Relaxed point defects in Ta2AlCo3 (R-3m)

Each is one defect in a periodic cell, named by the atoms that it adds and removes. Nearby atoms may have rearranged, and its site needn't be the most stable one. Unless it was free, the lattice is the bulk crystal's, which may come from another functional.

One Ta vacancy (Al8Co24Ta15, net moment 12.1 μB), relaxed in r2SCAN:
47
Lattice="-4.7634 -8.2505 0 -0.1318 5.5764 -7.7749 4.9282 -2.8453 -7.733" pbc="T T T"
Co 0.073 -6.89 -13.567
Co 1.24 -4.869 -13.567
Ta 0.003 -2.904 -12.043
Ta 2.516 1.45 -12.043
Al -0.03 0.017 -11.663
Al 0.098 -8.284 -11.599
Al 2.46 -4.193 -11.599
Ta 2.4 -1.386 -11.217
Co -3.659 -3.388 -9.683
Co -1.215 -3.423 -9.692
Co 1.295 -3.41 -9.669
Co -0.022 -1.354 -9.692
Co 3.6 0.584 -9.669
Co 1.162 0.696 -9.692
Co 2.357 2.764 -9.692
Ta 0.081 -5.547 -8.575
Ta 2.463 -1.422 -8.265
Ta -2.471 -1.329 -8.274
Ta -0.084 2.804 -8.274
Al -2.358 -6.877 -7.762
Al 0.013 -2.77 -7.762
Al -2.51 1.449 -7.778
Al 4.919 -2.84 -7.736
Ta 0.108 -8.241 -7.175
Ta 2.428 -4.224 -7.175
Ta -2.372 -4.131 -7.229
Ta -0.048 0.027 -7.246
Co 1.312 -6.258 -5.817
Co -1.116 -6.213 -5.833
Co -3.581 -6.148 -5.812
Co 0.059 -4.178 -5.833
Co -1.229 -2.075 -5.812
Co 1.241 -2.086 -5.825
Co 3.703 -2.138 -5.814
Co -2.481 0.041 -5.83
Co 2.427 -0.032 -5.825
Co -1.276 2.128 -5.83
Ta -0.011 0.006 -4.362
Ta -2.48 -4.069 -4.294
Al 2.436 -1.406 -3.857
Ta -2.337 -6.888 -3.422
Ta 0.033 -2.783 -3.422
Co -1.148 -4.837 -1.952
Co -3.611 -4.831 -1.919
Co -2.385 -2.708 -1.919
Co -1.22 -0.667 -1.942
Co -0.033 1.39 -1.942

One Co vacancy (Al8Co23Ta16, net moment 14.6 μB), relaxed in r2SCAN:
47
Lattice="-4.7634 -8.2505 0 -0.1318 5.5764 -7.7749 4.9282 -2.8453 -7.733" pbc="T T T"
Co 1.262 -4.841 -13.535
Co 2.442 -2.798 -13.535
Ta -0.067 -2.712 -12.19
Ta 2.354 1.391 -12.116
Al 4.841 -0.045 -11.619
Al 2.401 -4.137 -11.538
Ta -0.027 -5.531 -11.14
Ta 2.395 -1.337 -11.14
Co -1.151 -3.45 -9.751
Co 0.031 -1.403 -9.751
Co 1.324 -7.632 -9.676
Co -2.393 -5.486 -9.698
Co 4.89 -1.456 -9.676
Co 1.173 0.69 -9.698
Co 3.63 0.654 -9.687
Co 2.466 -5.539 -9.624
Co 3.648 -3.492 -9.624
Ta -2.413 -1.357 -8.265
Ta -0.023 2.763 -8.263
Ta 0.102 -5.605 -8.234
Ta 2.524 -1.411 -8.234
Al -2.344 -6.897 -7.756
Al 0.096 -2.805 -7.836
Al -4.849 -2.688 -7.761
Al -2.479 1.418 -7.761
Ta 0.143 -8.333 -7.259
Ta -2.376 -4.115 -7.274
Ta -0.006 -0.009 -7.274
Ta 2.564 -4.23 -7.185
Co 1.314 -6.259 -5.8
Co -1.145 -6.207 -5.817
Co -4.852 -4.067 -5.824
Co 0.055 -4.144 -5.839
Co 1.235 -2.101 -5.839
Co 3.696 -2.134 -5.8
Co -1.216 -2.048 -5.821
Co 2.421 -0.03 -5.817
Co -1.286 2.111 -5.824
Co 1.166 2.077 -5.821
Ta -2.425 -4.087 -4.367
Ta -0.055 0.019 -4.367
Al 0.047 -5.515 -3.881
Al 2.418 -1.409 -3.881
Ta -2.408 -6.86 -3.378
Ta -0.018 -2.74 -3.377
Co -1.15 -4.837 -1.933
Co 1.232 -0.711 -1.933

One Al vacancy (Al7Co24Ta16, net moment 13.2 μB), relaxed in r2SCAN:
47
Lattice="-4.7634 -8.2505 0 -0.1318 5.5764 -7.7749 4.9282 -2.8453 -7.733" pbc="T T T"
Co 1.188 -0.686 -13.567
Ta 0.008 -2.744 -12.141
Ta 2.38 1.365 -12.141
Ta 0.039 -5.523 -11.116
Ta 2.427 -1.401 -11.147
Co 1.317 -7.646 -9.671
Co 2.517 -5.568 -9.671
Co -2.397 -5.485 -9.699
Co 1.258 -3.456 -9.689
Co -1.212 -3.432 -9.699
Co -0.029 -1.37 -9.703
Co 3.622 0.638 -9.689
Co 1.172 0.71 -9.703
Co 0.123 -9.741 -9.586
Co 3.734 -3.486 -9.586
Co -3.7 -3.364 -9.601
Ta 0.098 -5.557 -8.231
Ta 2.416 -1.395 -8.25
Ta -2.481 -1.347 -8.246
Ta -0.074 2.823 -8.246
Al 0.016 -2.76 -7.754
Al 2.398 1.366 -7.754
Ta 0.107 -8.342 -7.262
Ta 2.514 -4.172 -7.262
Ta -2.383 -4.125 -7.258
Ta -0.065 0.037 -7.277
Co 3.733 -2.155 -5.907
Co -3.701 -2.033 -5.922
Co -0.09 4.222 -5.922
Co -3.589 -6.158 -5.819
Co -1.139 -6.229 -5.804
Co 0.062 -4.149 -5.804
Co -1.225 -2.064 -5.819
Co 1.245 -2.087 -5.809
Co -2.484 0.049 -5.837
Co 2.43 -0.034 -5.809
Co -1.284 2.127 -5.837
Ta -2.394 -4.118 -4.361
Ta -0.006 0.003 -4.392
Al 0.082 -5.548 -3.866
Al 2.464 -1.423 -3.866
Al -2.448 -1.337 -3.887
Al -0.066 2.788 -3.887
Ta -2.347 -6.885 -3.366
Ta 0.025 -2.775 -3.366
Co -1.155 -4.833 -1.941
Al -2.382 -4.125 0
